Relaxed structures from a DFT study of one Al atom on free-standing graphene with a four-atom hole (one C and its three neighbours)

They can include metastable forms and reference structures, such as a clean host or a free molecule. Learned potentials proposed many of the starting structures, and made any amorphous part.

A slab (AlC68), relaxed in r2SCAN+rVV10:
69
Lattice="14.7285 0 0 -7.3642 12.7552 0 0 0 14" pbc="T T F"
C 2.09 1.21 5.959
C 12.613 1.191 6.047
C 4.79 1.38 6.033
C 7.347 1.403 6.042
C 9.906 1.378 6.045
C 3.483 2.012 6.012
C 11.211 2.006 6.048
C -0.9 2.069 6.043
C 6.07 2.097 6.035
C 8.617 2.098 6.043
C 3.588 3.461 6.04
C 6.097 3.522 6.035
C 8.592 3.521 6.044
C 4.851 4.211 6.042
C 7.343 4.241 6.041
C 9.837 4.208 6.05
C 7.344 5.684 6.047
C 7.334 10.333 6.046
C -6.019 10.95 6.038
C 5.975 10.95 6.049
C 5.102 12.458 6.048
C -0.018 12.741 6.048
C 2.501 12.725 6.049
C 0.842 2.064 6.087
C -1.18 3.484 6.069
C 1.143 3.502 6.095
C 11.103 3.455 6.053
C 2.384 4.197 6.072
C 12.302 4.192 6.065
C -0.017 4.272 6.086
C -2.463 5.637 6.067
C 2.425 5.642 6.073
C -0.019 5.671 6.08
C 4.887 5.663 6.053
C 9.803 5.661 6.053
C -1.25 6.367 6.072
C 1.211 6.369 6.078
C 3.66 6.37 6.063
C 6.125 6.416 6.051
C 8.563 6.418 6.05
C 11.029 6.368 6.06
C -3.715 7.806 6.062
C -1.247 7.783 6.067
C 1.212 7.785 6.071
C 3.675 7.805 6.063
C 6.146 7.892 6.053
C 8.543 7.892 6.052
C -2.475 8.491 6.064
C -0.018 8.493 6.067
C 2.438 8.489 6.066
C 4.906 8.561 6.058
C 9.781 8.56 6.059
C 7.342 8.708 6.05
C -2.46 9.905 6.067
C -0.016 9.914 6.062
C 2.429 9.907 6.06
C -4.936 9.994 6.059
C 4.895 9.989 6.056
C -3.672 10.605 6.07
C -1.243 10.62 6.064
C 1.207 10.622 6.058
C 3.635 10.601 6.057
C -3.761 11.996 6.082
C -1.266 12.036 6.057
C 1.233 12.038 6.051
C 3.735 12.004 6.052
C -5.158 12.45 6.085
C -2.537 12.722 6.058
Al 1.23 0.676 8.041

A slab (AlC68), relaxed in r2SCAN+rVV10:
69
Lattice="14.7285 0 0 -7.3642 12.7552 0 0 0 14" pbc="T T F"
C 12.407 1.157 6.488
C 13.618 1.869 6.487
C 11.133 1.979 6.515
C 11.112 3.435 6.507
C 9.871 4.218 6.505
C 9.825 5.672 6.508
C 8.588 6.441 6.507
C 8.531 7.907 6.508
C 7.28 8.654 6.52
C 7.204 10.166 6.492
C 5.867 10.866 6.493
C 8.428 10.858 6.481
C 4.977 12.406 6.49
C 9.865 1.359 6.557
C 8.646 2.11 6.596
C -1.152 3.344 6.627
C 8.64 3.537 6.555
C 12.335 4.136 6.563
C 7.415 4.282 6.603
C -2.452 5.6 6.605
C 7.382 5.715 6.558
C 6.15 6.435 6.601
C 11.041 6.374 6.562
C -3.741 7.831 6.603
C 6.109 7.865 6.562
C 4.861 8.533 6.601
C 9.75 8.614 6.559
C 4.802 9.947 6.564
C -5.043 10.083 6.621
C 3.543 10.551 6.601
C 3.65 11.943 6.559
C 2.454 12.7 6.594
C 7.416 1.42 6.707
C 6.199 3.58 6.736
C 4.938 5.716 6.713
C -1.247 6.322 6.692
C -1.282 7.763 6.714
C 3.644 7.797 6.684
C -2.514 8.516 6.689
C 2.386 8.453 6.716
C 2.353 9.863 6.674
C 1.148 10.597 6.711
C 1.209 12.015 6.677
C 0.006 12.752 6.741
C 6.215 2.157 6.804
C 0.028 4.144 6.85
C 4.975 4.307 6.811
C -0.015 5.581 6.792
C 1.202 6.325 6.824
C 3.683 6.388 6.75
C 1.169 7.744 6.767
C -0.063 8.469 6.757
C -0.076 9.898 6.763
C -2.54 9.953 6.785
C -1.288 10.635 6.815
C -3.763 10.709 6.843
C -1.231 12.06 6.845
C 2.465 5.663 6.857
C 4.939 0.04 7.004
Al 0.63 0.386 6.979
C 5.004 1.464 6.995
C 3.769 3.605 7.004
C 2.506 4.263 7.015
C 3.832 2.214 7.139
C 1.293 3.51 7.137
C -3.686 12.123 7.13
C 2.561 0.128 7.511
C 2.654 1.534 7.458
C 1.394 2.164 7.519

A slab (AlC68, net moment 1 μB), relaxed in r2SCAN+rVV10:
69
Lattice="14.7285 0 0 -7.3642 12.7552 0 0 0 14" pbc="T T F"
C 8.485 10.587 6.594
C 7.265 9.936 6.706
C 8.558 7.798 6.81
C 7.304 8.496 6.808
C 9.781 8.514 6.81
C -4.988 9.948 6.778
C 6.015 10.671 6.81
C -2.406 4.217 6.946
C 9.832 5.641 6.904
C -2.445 5.652 6.92
C 7.371 5.655 6.935
C -1.248 6.4 6.929
C 6.133 6.364 6.939
C 8.593 6.365 6.878
C 11.046 6.367 6.895
C -3.712 7.799 6.876
C -1.266 7.819 6.936
C 6.105 7.778 6.891
C -2.499 8.529 6.918
C 4.884 8.492 6.918
C 4.863 9.922 6.912
C 5.029 12.571 6.928
C 12.545 1.254 6.993
C 9.917 1.381 7.024
C 11.193 2.038 6.995
C 8.654 2.103 7.042
C -1.155 3.513 6.989
C 8.635 3.518 7
C 11.125 3.474 6.967
C 7.391 4.237 7
C 9.869 4.208 6.955
C 0.004 4.308 6.991
C 4.921 4.263 7.046
C -0.015 5.702 6.959
C 2.441 5.686 6.999
C 4.907 5.671 6.989
C 1.212 6.401 6.972
C 3.673 6.382 6.981
C 1.197 7.809 6.971
C 3.658 7.797 6.958
C -0.038 8.523 6.973
C 2.423 8.501 6.975
C -0.043 9.939 7.018
C 2.414 9.913 6.995
C -2.521 9.958 6.987
C 1.195 10.632 7.028
C 3.629 10.594 6.975
C -3.758 10.673 6.994
C 3.741 11.994 6.987
Al -6.669 12.364 6.996
C 2.508 12.727 7.034
C 7.373 0.004 7.088
C 7.396 1.418 7.091
C -1.021 2.109 7.056
C 6.151 2.131 7.119
C 6.154 3.545 7.061
C 1.205 3.578 7.06
C 3.683 3.579 7.091
C 2.453 4.277 7.052
C -1.273 10.652 7.051
C 1.245 12.044 7.053
C -1.245 12.069 7.105
C 4.886 0.026 7.181
C 4.894 1.443 7.184
C 1.142 2.207 7.175
C 3.665 2.182 7.183
C -3.741 12.099 7.216
C 2.402 1.495 7.287
C 2.447 0.113 7.406

A slab (AlC68), relaxed in r2SCAN+rVV10:
69
Lattice="14.7285 0 0 -7.3642 12.7552 0 0 0 14" pbc="T T F"
C 2.117 1.15 5.979
C 12.635 1.157 5.979
C 4.817 1.356 5.983
C 7.378 1.383 5.984
C 9.941 1.355 5.984
C -0.834 2.039 5.974
C 0.861 2.038 5.978
C 3.506 1.976 5.982
C 11.249 1.977 5.983
C 6.103 2.075 5.983
C 8.649 2.076 5.983
C 3.62 3.432 5.978
C 11.136 3.434 5.978
C -1.146 3.468 5.96
C 1.177 3.469 5.959
C 6.131 3.497 5.981
C 8.625 3.498 5.981
C -2.401 4.176 5.973
C 2.427 4.176 5.974
C 4.883 4.185 5.979
C 7.378 4.217 5.981
C 9.871 4.186 5.979
C 0.014 4.256 5.971
C -2.431 5.617 5.973
C 2.461 5.616 5.973
C 4.921 5.638 5.977
C 9.838 5.638 5.977
C 0.015 5.664 5.974
C 7.378 5.662 5.979
C -1.215 6.349 5.973
C 1.243 6.35 5.972
C 3.695 6.346 5.975
C 11.062 6.347 5.976
C 6.16 6.393 5.978
C 8.596 6.395 5.978
C -3.682 7.786 5.977
C -1.214 7.766 5.975
C 1.246 7.766 5.975
C 3.711 7.784 5.976
C 6.182 7.87 5.978
C 8.577 7.869 5.978
C -4.913 8.54 5.978
C -2.444 8.47 5.977
C 0.015 8.472 5.977
C 2.473 8.469 5.976
C 4.941 8.538 5.977
C 7.378 8.685 5.978
C -2.431 9.886 5.98
C 0.016 9.896 5.98
C 2.463 9.885 5.979
C -4.902 9.972 5.979
C 4.934 9.969 5.978
C 7.379 10.322 5.978
C -3.639 10.581 5.98
C -1.21 10.6 5.982
C 1.239 10.601 5.982
C 3.669 10.58 5.98
C -5.978 10.941 5.978
C 6.013 10.928 5.978
C -3.734 11.98 5.982
C -1.234 12.015 5.984
C 1.263 12.016 5.984
C 3.763 11.981 5.982
C -5.114 12.431 5.98
C 5.133 12.44 5.98
C -2.508 12.701 5.984
C 0.014 12.718 5.985
C 2.533 12.703 5.984
Al 0.035 2.798 8.041

A slab (AlC68), relaxed in r2SCAN+rVV10:
69
Lattice="14.7285 0 0 -7.3642 12.7552 0 0 0 14" pbc="T T F"
C 4.93 1.385 6.217
C 7.376 1.406 6.188
C 9.821 1.387 6.236
C 6.152 2.119 6.202
C 8.598 2.12 6.212
C -1.209 12.015 6.233
C 1.233 12.017 6.24
C -2.436 12.725 6.237
C 0.012 12.734 6.204
C 3.687 2.038 6.315
C 11.061 2.042 6.339
C 6.154 3.547 6.252
C 8.598 3.548 6.262
C 4.922 4.244 6.332
C 9.828 4.246 6.349
C 7.375 4.278 6.273
C 7.376 5.721 6.337
C 0.014 9.878 6.346
C -3.606 10.589 6.345
C -1.197 10.595 6.303
C 1.224 10.596 6.306
C -3.655 11.991 6.307
C 3.68 11.995 6.324
C 2.458 12.728 6.252
C 3.696 3.487 6.39
C 11.055 3.49 6.411
C 4.939 5.691 6.382
C 9.814 5.691 6.397
C 3.706 6.379 6.443
C 6.164 6.452 6.371
C 8.588 6.453 6.379
C -3.683 7.811 6.444
C 3.709 7.81 6.435
C 6.179 7.923 6.409
C 8.575 7.923 6.414
C -2.431 8.463 6.431
C 0.014 8.452 6.444
C 2.458 8.463 6.427
C -4.907 8.579 6.428
C 4.933 8.578 6.423
C 7.377 8.736 6.419
C -2.413 9.878 6.354
C 2.442 9.88 6.356
C -4.885 10.01 6.416
C 4.913 10.01 6.419
C 7.378 10.361 6.443
C 3.634 10.59 6.353
C -5.964 10.962 6.444
C 5.998 10.95 6.45
C -4.945 12.521 6.41
C 4.96 12.534 6.431
C 2.454 1.26 6.49
C 12.293 1.266 6.514
C 2.479 4.202 6.533
C -2.458 5.634 6.529
C 2.483 5.633 6.514
C -3.682 6.379 6.457
C -1.21 7.737 6.485
C 1.238 7.738 6.481
C 12.272 4.203 6.55
C 0.013 5.58 6.649
C -1.216 6.315 6.571
C 1.241 6.315 6.563
C -1.256 3.452 6.765
C 1.281 3.453 6.754
C 0.014 4.158 6.787
C 1.356 2.029 6.881
C 13.396 2.034 6.895
Al 0.015 1.066 7.812

A slab (AlC68, net moment 1 μB), relaxed in r2SCAN+rVV10:
69
Lattice="14.7285 0 0 -7.3642 12.7552 0 0 0 14" pbc="T T F"
C 12.357 1.218 6.478
C 9.843 1.365 6.499
C 11.101 2.006 6.487
C 8.624 2.106 6.532
C 11.102 3.45 6.513
C 8.629 3.528 6.518
C 9.864 4.213 6.502
C 7.383 5.691 6.535
C 9.832 5.652 6.52
C 8.597 6.405 6.511
C 6.123 7.843 6.533
C 8.555 7.853 6.518
C 7.31 8.599 6.51
C 4.843 9.948 6.519
C 7.25 10.101 6.515
C 3.58 10.566 6.525
C 5.946 10.802 6.497
C 3.653 11.966 6.492
C 4.933 12.503 6.465
C 2.439 12.711 6.514
C 7.394 1.413 6.608
C 13.566 1.931 6.555
C 12.33 4.151 6.604
C 7.405 4.265 6.56
C -2.441 5.599 6.633
C 11.056 6.347 6.576
C 6.156 6.415 6.566
C -3.706 7.786 6.6
C 3.666 7.805 6.623
C 2.411 8.468 6.643
C 4.885 8.526 6.553
C 9.79 8.528 6.568
C 2.381 9.878 6.585
C -4.973 9.968 6.622
C 1.166 10.603 6.611
C 8.526 10.638 6.574
C 1.201 12.02 6.576
C -0.013 12.748 6.63
C 6.189 2.144 6.694
C -1.16 3.386 6.7
C 6.185 3.566 6.666
C 4.941 5.707 6.67
C -1.233 6.329 6.701
C 3.697 6.397 6.7
C -1.26 7.764 6.685
C 1.192 7.76 6.713
C -2.49 8.498 6.655
C -0.04 8.477 6.693
C -2.513 9.936 6.693
C -0.055 9.902 6.666
C -1.274 10.629 6.696
C -3.734 10.671 6.721
C -1.253 12.052 6.71
C 4.899 0.027 6.818
C 4.971 1.448 6.835
C 4.968 4.297 6.757
C -0.002 5.606 6.812
C 2.479 5.687 6.827
C 1.218 6.348 6.805
C 0.032 4.183 6.922
C -3.74 12.105 6.87
Al 0.433 0.764 6.983
C 3.805 2.2 7.018
C 3.761 3.604 6.955
C 2.518 4.295 7.008
C 2.465 0.125 7.101
C 1.308 3.572 7.202
C 2.607 1.526 7.283
C 1.421 2.234 7.535

A slab (AlC68), relaxed in r2SCAN+rVV10:
69
Lattice="14.7285 0 0 -7.3642 12.7552 0 0 0 14" pbc="T T F"
Al 0.012 1.068 6.2
C 1.357 2.031 7.125
C 13.398 2.035 7.123
C 0.015 4.159 7.235
C -1.254 3.453 7.257
C 1.281 3.454 7.259
C 0.014 5.581 7.379
C 2.456 1.26 7.51
C 12.294 1.268 7.497
C 2.48 4.202 7.477
C 12.274 4.204 7.471
C -2.457 5.634 7.498
C 2.484 5.634 7.502
C -1.214 6.316 7.46
C 1.242 6.316 7.462
C -1.209 7.737 7.545
C 1.239 7.738 7.544
C 3.697 3.488 7.609
C 11.056 3.491 7.6
C 4.941 5.691 7.619
C 9.815 5.692 7.614
C -3.681 6.38 7.564
C 3.708 6.379 7.568
C 6.165 6.452 7.628
C 8.589 6.453 7.626
C -3.682 7.811 7.578
C 3.71 7.811 7.578
C 6.18 7.924 7.595
C 8.577 7.923 7.594
C -2.43 8.463 7.594
C 0.015 8.452 7.582
C 2.459 8.464 7.592
C -4.906 8.58 7.587
C 4.934 8.578 7.585
C 7.379 8.736 7.586
C -4.883 10.011 7.595
C 4.914 10.01 7.589
C 7.38 10.362 7.563
C 6 10.95 7.557
C -5.962 10.963 7.562
C -4.944 12.521 7.59
C 4.96 12.536 7.576
C 3.689 2.038 7.68
C 11.061 2.043 7.667
C 6.155 3.548 7.738
C 8.598 3.549 7.733
C 4.923 4.244 7.664
C 9.829 4.246 7.656
C 7.376 4.278 7.72
C 7.377 5.721 7.661
C -2.412 9.878 7.663
C 0.016 9.878 7.671
C 2.443 9.88 7.657
C -3.605 10.589 7.664
C -1.196 10.595 7.708
C 1.225 10.596 7.704
C 3.635 10.591 7.655
C -3.654 11.992 7.693
C 3.681 11.996 7.68
C 2.459 12.728 7.747
C 4.932 1.386 7.773
C 7.377 1.406 7.8
C 9.821 1.387 7.761
C 6.153 2.119 7.785
C 8.598 2.121 7.779
C -1.208 12.016 7.766
C 1.234 12.017 7.76
C -2.435 12.725 7.758
C 0.013 12.735 7.79
